Relaxed structures from a DFT study of a Si dangling bond (backed by three C) near the interface of SiO2 on 4H-SiC(11-20)

They can include metastable forms and reference structures, such as a clean host or a free molecule. Learned potentials proposed many of the starting structures, and made any amorphous part.

A periodic cell (C160H7O114Si212, charge +1), relaxed in HSE06:
493
Lattice="10.6618 10.0772 0 -10.6618 10.0772 0 0.455 0.5969 26.1351" pbc="T T T"
C -2.575 12.172 0.508
C 8.107 12.192 0.54
C -4.251 9.522 0.622
C 6.417 9.523 0.615
Si -7.859 10.219 0.632
Si 2.803 10.228 0.629
C -7.834 12.147 0.597
C 2.825 12.151 0.59
Si 4.549 5.196 0.744
C -6.116 7.071 0.669
C 4.55 7.074 0.668
Si -4.327 7.614 0.663
Si 6.338 7.628 0.671
Si -2.544 10.254 0.741
Si 8.119 10.289 0.727
Si 4.572 15.26 0.735
C -0.613 17.297 0.747
Si 1.02 2.632 0.773
C 0.936 4.528 0.782
C -4.326 4.596 0.831
Si -0.741 5.352 0.798
C -0.609 7.222 0.751
C -9.582 9.511 0.758
C 1.081 9.513 0.755
Si 1.028 12.714 0.766
Si 6.332 12.803 0.778
C 0.935 14.608 0.79
C -4.33 14.672 0.824
Si -0.734 15.433 0.794
Si 1.177 7.669 0.9
Si 1.174 17.745 0.902
Si -4.164 12.885 1
Si -1.643 2.728 2.147
Si 0.127 0.169 2.231
C -3.392 7.113 2.223
C 7.27 7.109 2.225
Si -1.612 7.764 2.244
C -6.985 9.614 2.204
C 3.675 9.615 2.2
C -1.641 9.656 2.244
C 9.015 9.657 2.238
Si -5.209 10.193 2.17
Si 0.134 10.239 2.232
Si 5.45 10.226 2.166
C -5.211 12.098 2.217
Si -6.988 12.75 2.188
Si 3.698 12.741 2.191
Si -1.61 12.813 2.187
Si -1.609 17.852 2.241
C 0.12 2.053 2.265
C 3.684 4.549 2.255
C -1.633 4.621 2.278
Si -3.412 5.224 2.317
Si 1.905 5.161 2.297
Si -6.942 7.704 2.259
Si 3.718 7.714 2.259
C 0.125 12.126 2.262
C 5.461 12.112 2.263
C 3.684 14.625 2.25
C -1.632 14.697 2.279
Si 1.914 15.237 2.299
Si -3.396 15.32 2.343
C 1.986 7.029 2.38
C 1.984 17.107 2.382
C -4.304 9.616 3.732
C 6.358 9.615 3.726
C -7.864 12.133 3.74
C 2.794 12.133 3.741
C -2.53 12.162 3.726
C 8.134 12.164 3.724
Si 1.01 2.678 3.798
C -4.311 4.572 3.818
C 1.017 4.559 3.823
Si -0.752 5.211 3.815
Si 4.572 5.203 3.796
C -6.048 7.096 3.78
C -0.744 7.112 3.789
C 4.614 7.098 3.779
Si -4.281 7.725 3.771
Si 1.037 7.716 3.832
Si 6.378 7.736 3.775
C -9.633 9.608 3.767
C 1.03 9.607 3.768
Si -7.862 10.24 3.756
Si 2.803 10.242 3.754
Si -2.532 10.262 3.772
Si 8.128 10.272 3.766
Si -4.301 12.766 3.812
Si 1.019 12.756 3.804
Si 6.351 12.758 3.787
C -4.313 14.648 3.818
C 1.018 14.636 3.824
Si -0.742 15.295 3.822
Si 4.579 15.273 3.789
C -0.745 17.192 3.787
Si 1.039 17.796 3.832
Si 0.133 0.167 5.313
C 0.129 2.057 5.326
Si -1.645 2.692 5.296
C -1.642 4.579 5.334
C 3.688 4.571 5.322
Si -3.418 5.205 5.341
Si 1.912 5.202 5.345
C -3.405 7.103 5.311
C 7.256 7.103 5.311
Si -6.961 7.719 5.314
Si -1.635 7.73 5.323
Si 3.7 7.724 5.315
C -6.973 9.61 5.294
C -1.646 9.623 5.304
C 3.69 9.611 5.293
C 9.014 9.624 5.301
Si -5.2 10.235 5.291
Si 0.136 10.242 5.314
Si 5.465 10.244 5.288
C -5.204 12.131 5.307
C 0.128 12.133 5.326
C 5.464 12.135 5.316
Si -6.984 12.76 5.297
Si -1.639 12.771 5.308
Si 3.686 12.758 5.296
C 3.689 14.648 5.32
C -1.642 14.656 5.334
Si -3.416 15.288 5.349
Si 1.917 15.279 5.346
Si -1.636 17.812 5.322
C 1.925 7.097 5.351
C 1.924 17.174 5.351
C -6.074 7.099 6.842
C 4.588 7.099 6.842
Si -4.301 7.724 6.846
Si 6.36 7.728 6.847
C -9.641 9.614 6.849
C -4.31 9.615 6.83
C 1.022 9.614 6.849
C 6.353 9.615 6.829
Si -7.864 10.242 6.84
Si -2.534 10.247 6.845
Si 2.8 10.243 6.839
Si 8.128 10.249 6.843
C -7.867 12.137 6.831
C -2.537 12.142 6.836
C 2.795 12.137 6.831
C 8.127 12.142 6.835
Si 1.017 2.685 6.865
C -4.307 4.574 6.866
C 1.024 4.573 6.872
Si -0.75 5.208 6.865
Si 4.579 5.206 6.861
C -0.745 7.105 6.854
Si 1.031 7.725 6.874
Si -4.311 12.764 6.858
Si 1.02 12.762 6.867
Si 6.35 12.762 6.856
C 1.024 14.65 6.872
C -4.309 14.651 6.866
Si -0.748 15.287 6.868
Si 4.581 15.281 6.858
C -0.745 17.182 6.853
Si 1.031 17.803 6.873
C 0.126 2.064 8.402
Si -1.649 2.689 8.384
C -1.639 4.577 8.39
C 3.691 4.572 8.389
Si -3.414 5.207 8.397
Si 1.916 5.206 8.406
C -3.409 7.103 8.377
C 1.922 7.102 8.399
C 7.253 7.102 8.377
Si -6.965 7.722 8.377
Si -1.635 7.728 8.389
Si 3.697 7.724 8.378
C -6.977 9.612 8.373
C -1.647 9.617 8.377
C 3.686 9.612 8.374
C 9.015 9.617 8.377
Si -5.202 10.243 8.377
Si 0.129 10.247 8.391
Si 5.461 10.245 8.376
C -5.204 12.138 8.386
C 0.126 12.141 8.402
C 5.459 12.139 8.39
Si -6.982 12.761 8.375
Si -1.648 12.766 8.387
Si 3.682 12.761 8.375
C 3.691 14.65 8.388
C -1.64 14.654 8.39
Si -3.414 15.285 8.399
Si 1.918 15.283 8.406
C 1.922 17.179 8.398
Si -1.635 17.806 8.388
Si 0.129 20.325 8.391
Si 1.013 2.688 9.949
C -4.301 4.575 9.931
C 1.03 4.576 9.941
Si -0.744 5.208 9.922
Si 4.585 5.203 9.927
C -6.068 7.096 9.896
C -0.737 7.103 9.917
C 4.594 7.096 9.897
Si -4.294 7.726 9.913
Si 1.034 7.729 9.932
Si 6.367 7.727 9.913
C -9.648 9.621 9.927
C -4.315 9.616 9.912
C 1.014 9.62 9.927
C 6.347 9.616 9.912
Si -7.871 10.241 9.915
Si -2.539 10.246 9.915
Si 2.791 10.242 9.915
Si 8.123 10.247 9.915
C -7.875 12.134 9.898
C -2.543 12.141 9.918
C 2.787 12.134 9.898
C 8.119 12.141 9.918
Si -4.318 12.764 9.934
Si 1.014 12.766 9.949
Si 6.344 12.764 9.935
C -4.302 14.652 9.931
C 1.029 14.653 9.94
Si -0.744 15.286 9.922
Si 4.586 15.28 9.925
C -0.737 17.18 9.916
Si 1.033 17.806 9.931
C -1.627 4.579 11.45
C -3.379 7.104 11.437
C 7.282 7.104 11.436
Si -6.956 7.712 11.425
Si 3.705 7.712 11.427
C -6.984 9.602 11.448
C -1.654 9.622 11.446
C 3.678 9.602 11.449
C 9.007 9.622 11.446
Si -5.22 10.251 11.449
Si 5.442 10.251 11.449
Si -6.994 12.757 11.43
Si 3.668 12.757 11.43
C -1.628 14.655 11.449
C 0.11 2.08 11.506
Si -1.66 2.691 11.458
C 3.697 4.562 11.458
Si -3.404 5.207 11.461
Si 1.931 5.21 11.476
C 1.931 7.103 11.457
Si -1.61 7.735 11.455
Si 0.12 10.258 11.469
C -5.218 12.143 11.472
C 5.444 12.143 11.473
C 0.11 12.157 11.505
Si -1.66 12.768 11.458
C 3.696 14.639 11.455
Si -3.404 15.284 11.462
Si 1.931 15.287 11.474
C 1.931 17.181 11.455
Si -1.61 17.812 11.455
Si 0.12 20.335 11.469
C -6.01 7.035 12.891
C 4.651 7.035 12.894
Si -4.277 7.74 12.948
Si 6.384 7.74 12.948
C -7.929 12.112 12.905
C 2.733 12.112 12.904
C -4.283 4.57 13.011
C 1.082 4.622 13.045
Si -0.711 5.232 12.964
Si 4.598 5.158 13.002
C -0.706 7.114 12.995
Si 1.075 7.745 13.008
C -4.357 9.63 12.978
C 0.999 9.62 13
C 6.304 9.63 12.979
Si -7.897 10.232 12.982
Si -2.579 10.227 12.978
Si 2.765 10.232 12.983
Si 8.083 10.227 12.978
C -2.579 12.124 12.985
C 8.083 12.124 12.985
Si -4.333 12.764 13.03
Si 6.329 12.764 13.03
C -4.284 14.647 13.012
C 1.081 14.699 13.042
Si 4.598 15.236 12.999
Si -0.711 15.309 12.963
C -0.706 17.191 12.993
Si 1.075 17.822 13.006
C 0.999 19.698 13
Si 1.016 2.724 13.057
Si 1.016 12.801 13.056
Si -1.685 2.733 14.431
Si -6.802 7.685 14.388
Si 3.861 7.685 14.392
Si -7.093 12.673 14.427
Si 3.569 12.673 14.426
Si -1.685 12.81 14.432
C -1.626 4.612 14.468
Si -3.377 5.303 14.488
C -3.4 7.163 14.494
C 2.078 7.21 14.529
C 7.262 7.162 14.493
Si -1.641 7.703 14.518
C -6.947 9.526 14.477
C 3.714 9.527 14.479
C -1.675 9.559 14.456
C 8.987 9.558 14.456
Si 0.033 10.22 14.5
Si 10.696 10.219 14.501
C -1.626 14.69 14.467
Si -3.377 15.38 14.49
C 2.078 17.287 14.525
Si -1.64 17.78 14.516
C 0.059 2.04 14.584
C 3.725 4.498 14.585
Si 1.993 5.329 14.593
Si -5.218 10.223 14.567
Si 5.444 10.224 14.569
C -5.306 12.12 14.555
C 0.059 12.118 14.582
C 5.356 12.121 14.556
C 3.724 14.576 14.578
Si 1.994 15.407 14.589
H -2.168 9.936 15.359
H 8.494 9.935 15.359
H -7.786 12.16 15.625
H 2.875 12.162 15.623
O -5.903 7.271 15.723
O 4.761 7.272 15.726
O -4.232 5.011 15.847
O 0.96 5.064 15.817
O -0.963 6.924 15.84
O -7.604 9.484 15.783
O -4.462 9.47 15.819
O 0.56 9.47 15.848
O 3.058 9.484 15.786
O 6.201 9.47 15.819
O -4.232 15.088 15.85
O 0.961 15.141 15.814
O -0.961 17.002 15.838
O 0.561 19.542 15.849
Si -0.646 5.317 15.902
O -5.184 12.768 15.85
O 5.473 12.772 15.851
Si -0.644 15.396 15.9
O 0.334 2.44 15.969
Si -4.37 7.826 15.965
Si 6.296 7.827 15.963
Si 1.784 8.417 15.954
O -2.204 12.421 15.954
O 8.455 12.42 15.952
O 0.336 12.518 15.967
Si -5.67 14.353 15.983
Si 4.989 14.359 15.976
Si 1.787 18.491 15.952
Si -0.976 2.812 16.925
Si -0.971 12.893 16.925
O -1.059 4.429 17.204
O -1.057 14.509 17.203
O 1.673 17.707 17.348
O 4.37 4.583 17.428
O -3.739 7.502 17.428
O 6.941 7.501 17.42
O 1.659 7.64 17.354
O 4.358 14.68 17.413
O -0.975 2.075 18.326
O -0.965 12.16 18.328
Si -3.517 8.124 18.919
Si 7.16 8.129 18.909
Si 1.723 17.895 18.948
Si 1.703 7.826 18.953
O -2.076 8.87 18.986
O 8.594 8.891 18.976
Si -6.118 14.372 18.998
Si 4.541 14.373 18.978
O 5.843 9.039 19.146
O -7.376 8.099 19.237
O 3.273 8.076 19.248
O -4.818 9.06 19.161
O -6.618 12.898 19.338
O 3.947 12.933 19.306
O 0.608 19.003 19.343
O 0.598 8.943 19.352
O 6.103 14.391 19.357
O -4.566 14.466 19.41
O 3.756 10.469 19.617
O 1.366 6.51 19.843
O -6.91 10.467 19.752
O 1.402 16.573 19.836
Si -1.345 2.125 19.891
O 3.687 5.33 19.862
Si -6.251 9.036 19.896
Si 4.401 9.041 19.863
Si -1.35 12.218 19.89
O 3.753 15.447 19.865
Si -0.855 9.232 20.004
Si -0.84 19.302 19.997
O -3.489 7.08 20.146
O 7.211 7.094 20.142
O 7.767 12.54 20.131
O -2.895 12.587 20.113
O 1.741 2.034 20.28
Si 3.3 11.834 20.258
Si -7.333 11.869 20.322
O 1.704 12.037 20.277
O -1.019 10.763 20.453
O 9.688 10.756 20.453
Si 6.874 13.774 20.636
O -0.495 3.22 20.711
O -0.487 13.295 20.724
Si -3.777 13.811 20.659
Si 2.434 5.733 20.788
Si 2.471 15.794 20.777
Si 0.979 3.013 21.31
O -2.924 4.867 21.318
Si 0.993 13.062 21.3
O -2.906 14.971 21.347
O 1.71 4.446 21.421
O -0.95 8.453 21.409
O -6.047 8.621 21.441
O 4.589 8.672 21.425
O 1.768 14.474 21.367
O -0.941 18.508 21.393
Si -3.489 6.347 21.584
Si -3.48 16.454 21.585
O 3.726 11.87 21.813
O -4.794 13.332 21.799
O 5.823 13.315 21.75
O -6.941 11.974 21.89
O 3.02 6.627 22.011
O 3.023 16.673 22.026
O -4.996 6.341 22.187
O 5.662 6.385 22.156
Si -6.248 7.342 22.4
Si 4.406 7.383 22.379
O -2.547 7.003 22.723
Si -5.619 12.326 22.724
Si 5.01 12.294 22.672
O -2.554 17.103 22.742
O 0.988 2.321 22.785
Si -1.681 8.357 22.832
O 1.004 12.409 22.793
Si -1.669 18.449 22.822
O -4.754 11.011 23.019
O 5.912 11.018 23.013
O -2.692 9.56 23.2
O 8 9.592 23.155
O -6.261 7.866 23.927
O 4.4 7.882 23.915
Si 7.203 10.753 23.942
O -2.56 12.103 23.933
O -0.534 8.281 23.98
Si -3.465 10.752 23.951
O 8.1 12.105 23.96
O 4.541 12.993 24.041
O -0.528 18.361 23.976
O -0.604 3.787 24.091
O -0.619 13.872 24.067
Si 0.868 3.131 24.169
O -5.99 12.993 24.151
Si 0.862 13.225 24.171
O 2.265 3.98 24.336
O 2.226 14.104 24.366
O -3.06 4.554 24.461
O -3.094 14.618 24.472
Si -2.012 13.387 24.733
Si -2.003 3.306 24.774
Si 3.655 3.656 25.147
Si 3.646 13.743 25.131
Si -6.707 8.333 25.39
Si 3.958 8.345 25.382
Si -0.355 8.974 25.417
O 6.489 10.477 25.401
O -4.17 10.599 25.444
Si -0.355 19.057 25.414
Si -2.894 5.788 25.524
O -3.222 7.407 25.475
O 7.436 7.398 25.484
O -6.781 9.972 25.5
O 3.875 9.979 25.497
O -1.509 10.111 25.549
O 9.154 10.107 25.548
Si -2.886 15.871 25.51
O 0.78 2.446 25.638
O 4.324 5.085 25.565
O 0.966 9.954 25.55
O 0.749 12.541 25.641
O 4.319 15.167 25.553
O 0.972 20.027 25.55
O -1.287 5.655 25.702
O 2.473 7.74 25.718
H 6.017 12.966 25.747
O -1.289 15.71 25.704
O 2.466 17.814 25.719
H 1.914 5.525 26.046
H 1.916 15.605 26.055

A periodic cell (C160H7O114Si212, net moment 1 μB), relaxed in HSE06:
493
Lattice="10.6618 10.0772 0 -10.6618 10.0772 0 0.455 0.5969 26.1351" pbc="T T T"
C -2.563 12.184 0.531
C 8.107 12.192 0.543
C -4.25 9.522 0.622
C 6.417 9.521 0.62
Si -7.858 10.224 0.635
Si 2.799 10.229 0.632
C -7.831 12.147 0.602
C 2.824 12.152 0.594
Si 4.57 5.191 0.738
C -6.113 7.073 0.67
C 4.55 7.078 0.668
Si -4.322 7.621 0.671
Si 6.343 7.622 0.676
Si -2.547 10.282 0.73
Si 8.119 10.288 0.731
Si 4.571 15.263 0.737
Si 1.028 2.631 0.779
C 0.937 4.527 0.788
C -4.326 4.595 0.835
Si -0.738 5.351 0.803
C -0.61 7.219 0.753
C -9.582 9.511 0.761
C 1.078 9.512 0.759
Si 1.021 12.711 0.778
Si -4.337 12.807 0.781
Si 6.332 12.802 0.782
C 0.932 14.607 0.792
C -4.329 14.679 0.833
Si -0.742 15.429 0.801
C -0.613 17.297 0.752
Si 1.176 7.669 0.902
Si 1.173 17.745 0.904
Si -1.64 2.727 2.149
Si -1.648 12.803 2.146
Si 0.128 0.169 2.233
C -3.391 7.108 2.228
C 7.272 7.108 2.232
Si -1.614 7.769 2.243
C -6.988 9.61 2.205
C 3.674 9.615 2.202
C -1.647 9.656 2.24
C 9.017 9.657 2.241
Si -5.214 10.218 2.171
Si 0.126 10.246 2.232
Si 5.449 10.224 2.168
Si -6.966 12.74 2.195
Si 3.697 12.742 2.192
Si -1.615 17.848 2.244
C 0.121 2.053 2.269
C 3.686 4.547 2.253
C -1.633 4.619 2.282
Si -3.411 5.224 2.321
Si 1.913 5.158 2.297
Si -6.943 7.708 2.26
Si 3.72 7.712 2.257
C -5.207 12.103 2.264
C 0.117 12.13 2.269
C 5.461 12.112 2.266
C 3.683 14.625 2.252
C -1.637 14.694 2.279
Si 1.911 15.235 2.299
Si -3.412 15.299 2.322
C 1.985 7.029 2.382
C 1.984 17.105 2.384
C -4.305 9.613 3.732
C 6.357 9.615 3.73
C -7.869 12.133 3.747
C 2.792 12.134 3.744
C -2.53 12.162 3.725
C 8.133 12.163 3.727
Si 1.013 2.677 3.801
C -4.312 4.57 3.821
C 1.018 4.559 3.825
Si -0.749 5.211 3.815
Si 4.578 5.197 3.79
C -6.048 7.096 3.782
C -0.744 7.113 3.79
C 4.614 7.097 3.78
Si -4.281 7.729 3.771
Si 1.037 7.717 3.83
Si 6.381 7.731 3.772
C -9.634 9.607 3.77
C 1.028 9.607 3.769
Si -7.861 10.241 3.755
Si 2.8 10.242 3.753
Si -2.535 10.269 3.766
Si 8.127 10.271 3.766
Si -4.31 12.757 3.784
Si 1.011 12.754 3.799
Si 6.351 12.757 3.788
C -4.314 14.646 3.821
C 1.016 14.635 3.826
Si -0.751 15.287 3.814
Si 4.578 15.274 3.789
C -0.745 17.189 3.79
Si 1.037 17.794 3.831
Si 0.133 0.166 5.312
C 0.128 2.056 5.329
Si -1.645 2.691 5.296
C -1.642 4.578 5.336
C 3.688 4.571 5.323
Si -3.418 5.206 5.341
Si 1.915 5.201 5.343
C -3.406 7.102 5.313
C 7.256 7.102 5.314
Si -6.961 7.721 5.312
Si -1.636 7.732 5.32
Si 3.701 7.722 5.311
C -6.972 9.61 5.296
C -1.648 9.623 5.303
C 3.689 9.611 5.294
C 9.014 9.623 5.304
Si -5.198 10.242 5.288
Si 0.133 10.243 5.311
Si 5.464 10.243 5.287
C -5.199 12.135 5.318
C 0.127 12.133 5.328
C 5.463 12.135 5.318
Si -6.977 12.758 5.296
Si -1.646 12.768 5.295
Si 3.684 12.758 5.294
C 3.688 14.648 5.322
C -1.643 14.655 5.335
Si -3.419 15.283 5.34
Si 1.914 15.278 5.343
Si -1.637 17.809 5.32
C 1.925 7.096 5.352
C 1.925 17.173 5.353
C -6.074 7.098 6.843
C 4.588 7.099 6.843
Si -4.301 7.726 6.844
Si 6.361 7.726 6.845
C -4.31 9.614 6.832
C 6.352 9.614 6.831
Si -7.863 10.243 6.837
Si -2.534 10.248 6.841
Si 2.798 10.243 6.837
Si 8.127 10.248 6.841
C -7.867 12.137 6.835
C -2.536 12.142 6.837
C 2.795 12.137 6.833
C 8.126 12.142 6.838
Si 1.018 2.684 6.864
C -4.308 4.574 6.868
C 1.024 4.573 6.874
Si -0.75 5.208 6.864
Si 4.58 5.204 6.857
C -0.745 7.104 6.855
Si 1.031 7.726 6.871
C -9.641 9.614 6.851
C 1.021 9.614 6.85
Si -4.313 12.762 6.855
Si 1.017 12.761 6.863
Si 6.349 12.762 6.856
C 1.023 14.65 6.873
C -4.308 14.651 6.868
Si -0.75 15.285 6.863
Si 4.58 15.281 6.856
C -0.745 17.181 6.855
Si 1.031 17.803 6.871
C 0.126 2.064 8.405
Si -1.649 2.689 8.384
C -1.64 4.577 8.392
C 3.691 4.573 8.391
Si -3.414 5.207 8.396
Si 1.917 5.205 8.404
C -3.409 7.102 8.379
C 1.922 7.101 8.399
C 7.253 7.102 8.379
Si -6.965 7.723 8.375
Si -1.635 7.728 8.386
Si 3.697 7.723 8.375
C -6.976 9.612 8.375
C -1.647 9.617 8.378
C 3.685 9.612 8.375
C 9.015 9.617 8.378
Si -5.201 10.244 8.375
Si 0.129 10.248 8.389
Si 5.46 10.244 8.374
C -5.203 12.139 8.392
C 0.126 12.141 8.404
C 5.458 12.139 8.392
Si -6.98 12.761 8.374
Si -1.649 12.766 8.383
Si 3.681 12.761 8.373
C 3.691 14.649 8.389
C -1.64 14.654 8.391
Si -3.415 15.284 8.396
Si 1.917 15.283 8.404
C 1.922 17.178 8.399
Si -1.635 17.805 8.386
Si 0.129 20.325 8.389
Si 1.013 2.688 9.948
C -4.301 4.575 9.932
C 1.03 4.576 9.942
Si -0.744 5.208 9.92
Si 4.586 5.203 9.925
C -6.068 7.096 9.897
C -0.737 7.103 9.918
C 4.594 7.096 9.898
Si -4.294 7.727 9.911
Si 1.034 7.729 9.93
Si 6.368 7.727 9.912
C -9.648 9.621 9.928
C -4.315 9.617 9.913
C 1.014 9.621 9.928
C 6.346 9.617 9.913
Si -7.871 10.242 9.913
Si -2.539 10.247 9.914
Si 2.791 10.241 9.913
Si 8.123 10.247 9.914
C -7.875 12.134 9.9
C -2.543 12.141 9.92
C 2.787 12.134 9.899
C 8.119 12.141 9.92
Si -4.318 12.764 9.934
Si 1.013 12.765 9.947
Si 6.344 12.763 9.934
C -4.301 14.652 9.932
C 1.03 14.653 9.941
Si -0.744 15.285 9.92
Si 4.586 15.28 9.924
C -0.737 17.18 9.917
Si 1.034 17.806 9.93
C -3.379 7.104 11.438
C 7.282 7.104 11.438
Si -6.956 7.712 11.424
Si 3.706 7.712 11.425
C -6.983 9.603 11.449
C -1.654 9.622 11.447
C 3.679 9.602 11.449
C 9.007 9.622 11.447
Si -5.22 10.251 11.448
Si 5.442 10.251 11.448
Si -6.994 12.757 11.43
Si 3.668 12.757 11.429
C 0.11 2.08 11.507
Si -1.66 2.691 11.457
C -1.627 4.579 11.451
C 3.697 4.562 11.458
Si -3.404 5.207 11.46
Si 1.931 5.21 11.474
C 1.932 7.104 11.457
Si -1.609 7.735 11.454
Si 0.12 10.258 11.468
C -5.218 12.143 11.475
C 5.444 12.143 11.475
C 0.11 12.157 11.506
Si -1.66 12.768 11.457
C 3.697 14.639 11.456
C -1.628 14.656 11.45
Si -3.404 15.284 11.461
Si 1.931 15.287 11.473
C 1.932 17.181 11.456
Si -1.61 17.812 11.454
Si 0.12 20.335 11.468
C -6.009 7.036 12.892
C 4.652 7.036 12.894
Si -4.277 7.74 12.947
Si 6.385 7.74 12.947
C -7.929 12.112 12.906
C 2.733 12.112 12.905
C -4.283 4.571 13.012
C 1.082 4.622 13.045
Si -0.711 5.232 12.963
Si 4.598 5.159 13.001
C -0.705 7.114 12.995
Si 1.076 7.745 13.007
C -4.357 9.631 12.979
C 0.999 9.621 13.001
C 6.304 9.63 12.979
Si -7.897 10.233 12.982
Si -2.578 10.227 12.978
Si 2.765 10.232 12.982
Si 8.084 10.227 12.978
C -2.579 12.125 12.987
C 8.083 12.125 12.987
Si -4.333 12.764 13.03
Si 6.329 12.764 13.03
C -4.283 14.648 13.013
C 1.081 14.699 13.043
Si 4.598 15.236 12.998
Si -0.711 15.309 12.962
C -0.705 17.191 12.995
Si 1.076 17.822 13.006
C 0.999 19.698 13.001
Si 1.016 2.724 13.057
Si 1.016 12.801 13.055
Si -1.685 2.733 14.432
Si -6.801 7.685 14.388
Si 3.861 7.685 14.39
Si -7.093 12.674 14.427
Si 3.569 12.674 14.425
Si -1.685 12.81 14.432
C -1.626 4.613 14.468
Si -3.377 5.304 14.488
C -3.4 7.164 14.494
C 2.078 7.21 14.527
C 7.263 7.163 14.494
Si -1.64 7.703 14.517
C -6.948 9.526 14.477
C 3.714 9.527 14.478
C -1.674 9.559 14.456
C 8.988 9.558 14.457
Si 0.034 10.22 14.499
Si 10.697 10.219 14.501
C -1.626 14.69 14.469
Si -3.377 15.381 14.489
C 2.079 17.287 14.525
Si -1.639 17.78 14.516
C 0.059 2.04 14.585
C 3.725 4.499 14.584
Si 1.994 5.33 14.591
Si -5.218 10.224 14.566
Si 5.444 10.225 14.567
C -5.306 12.121 14.556
C 0.06 12.118 14.582
C 5.356 12.122 14.556
C 3.724 14.576 14.579
Si 1.994 15.407 14.589
H -2.167 9.936 15.36
H 8.495 9.935 15.361
H -7.785 12.162 15.626
H 2.877 12.163 15.624
O -5.903 7.272 15.723
O 4.761 7.273 15.726
O -4.232 5.012 15.848
O 0.961 5.065 15.816
O -0.962 6.925 15.839
O -7.605 9.484 15.783
O -4.463 9.471 15.819
O 0.561 9.47 15.849
O 3.058 9.484 15.785
O 6.201 9.472 15.819
O -4.232 15.089 15.85
O 0.962 15.142 15.815
O -0.961 17.003 15.839
O 0.561 19.544 15.85
Si -0.645 5.319 15.901
O -5.184 12.77 15.852
O 5.475 12.772 15.851
Si -0.644 15.396 15.9
O 0.334 2.44 15.971
Si -4.369 7.827 15.964
Si 6.296 7.828 15.963
Si 1.784 8.416 15.953
O -2.202 12.421 15.956
O 8.456 12.422 15.955
O 0.338 12.518 15.967
Si -5.671 14.355 15.982
Si 4.989 14.358 15.977
Si 1.786 18.491 15.952
Si -0.974 2.815 16.928
Si -0.969 12.893 16.927
O -1.058 4.432 17.204
O -1.055 14.509 17.204
O 1.661 7.635 17.35
O 1.67 17.709 17.349
O 4.366 4.589 17.425
O -3.735 7.503 17.426
O 6.94 7.505 17.421
O 4.359 14.676 17.415
O -0.971 2.083 18.331
O -0.959 12.16 18.329
Si -3.514 8.123 18.919
Si 7.158 8.129 18.913
Si 1.72 17.894 18.949
Si 1.708 7.819 18.95
O -2.073 8.87 18.986
O 8.593 8.889 18.98
Si -6.118 14.37 18.994
Si 4.541 14.371 18.981
O 5.843 9.044 19.149
O -7.376 8.089 19.237
O 3.277 8.073 19.24
O -4.818 9.055 19.157
O 0.601 8.935 19.346
O -6.645 12.903 19.323
O 3.955 12.927 19.308
O 0.607 19.004 19.343
O -4.563 14.445 19.392
O 6.103 14.394 19.36
O 3.745 10.465 19.615
O -6.913 10.465 19.71
O 1.374 6.501 19.837
O 1.397 16.573 19.835
Si -1.342 2.13 19.898
O 3.704 5.338 19.864
Si -6.254 9.037 19.889
Si 4.399 9.04 19.864
Si -1.344 12.216 19.893
O 3.746 15.444 19.861
Si -0.849 9.227 20.005
Si -0.84 19.302 20.002
O -3.486 7.077 20.142
O 7.204 7.088 20.138
O 7.77 12.548 20.132
O -2.889 12.581 20.11
O 1.731 2.018 20.28
Si 3.301 11.833 20.263
Si -7.341 11.858 20.305
O 1.707 12.045 20.28
O -1.007 10.76 20.449
O 9.684 10.757 20.452
Si 6.873 13.777 20.642
O -0.49 3.219 20.723
O -0.484 13.295 20.724
Si -3.78 13.801 20.653
Si 2.444 5.729 20.787
Si 2.469 15.796 20.778
Si 0.987 3.005 21.318
O -2.928 4.871 21.323
Si 0.994 13.065 21.31
O -2.916 14.968 21.338
O 1.726 4.434 21.41
O -0.94 8.444 21.405
O -6.055 8.633 21.436
O 4.582 8.673 21.424
O 1.766 14.478 21.369
O -0.936 18.512 21.398
Si -3.489 6.354 21.587
Si -3.485 16.451 21.586
O 3.731 11.864 21.815
O -4.809 13.319 21.775
O 5.819 13.315 21.751
O -6.94 11.942 21.866
O 3.018 6.629 22.008
O 3.022 16.681 22.02
O -4.999 6.353 22.181
O 5.657 6.388 22.153
Si -6.252 7.354 22.4
Si 4.403 7.385 22.385
O -2.547 7.012 22.721
Si -5.626 12.312 22.712
Si 5.011 12.295 22.681
O -2.554 17.107 22.73
O 1 2.322 22.793
Si -1.676 8.363 22.831
O 1.008 12.41 22.797
Si -1.669 18.45 22.827
O -4.755 11.004 23.009
O 5.916 11.022 23.018
O -2.68 9.574 23.172
O 8 9.597 23.152
O -6.266 7.873 23.925
O 4.394 7.89 23.915
O -2.575 12.103 23.947
O -0.533 8.28 23.981
Si -3.467 10.748 23.951
Si 7.207 10.754 23.95
O 8.1 12.108 23.962
O 4.536 12.999 24.042
O -0.528 18.365 23.978
O -0.601 3.782 24.089
O -6.028 12.995 24.11
O -0.626 13.854 24.08
Si 0.875 3.133 24.181
Si 0.855 13.223 24.182
O 2.264 3.985 24.352
O 2.222 14.105 24.366
O -3.057 4.557 24.463
O -3.075 14.632 24.467
Si -1.999 3.308 24.779
Si -2.022 13.378 24.773
Si 3.639 13.745 25.137
Si 3.671 3.656 25.154
Si -6.706 8.338 25.395
Si 3.959 8.346 25.39
Si -0.361 8.974 25.422
O -4.18 10.517 25.419
O 6.49 10.478 25.405
Si -0.358 19.054 25.422
Si -2.892 5.788 25.531
O -3.218 7.406 25.482
O 7.448 7.41 25.485
O -6.789 9.975 25.499
O 3.872 9.983 25.497
O -1.517 10.103 25.548
O 9.151 10.109 25.548
Si -2.894 15.868 25.529
O 0.776 2.446 25.648
O 4.31 5.101 25.56
O 0.963 9.951 25.554
O 0.764 12.53 25.646
O 4.318 15.168 25.555
O 0.968 20.027 25.554
O -1.285 5.648 25.707
O 2.472 7.742 25.719
H 6.017 12.966 25.749
O -1.287 15.723 25.703
O 2.469 17.814 25.722
H 1.917 5.521 26.052
H 1.912 15.604 26.058
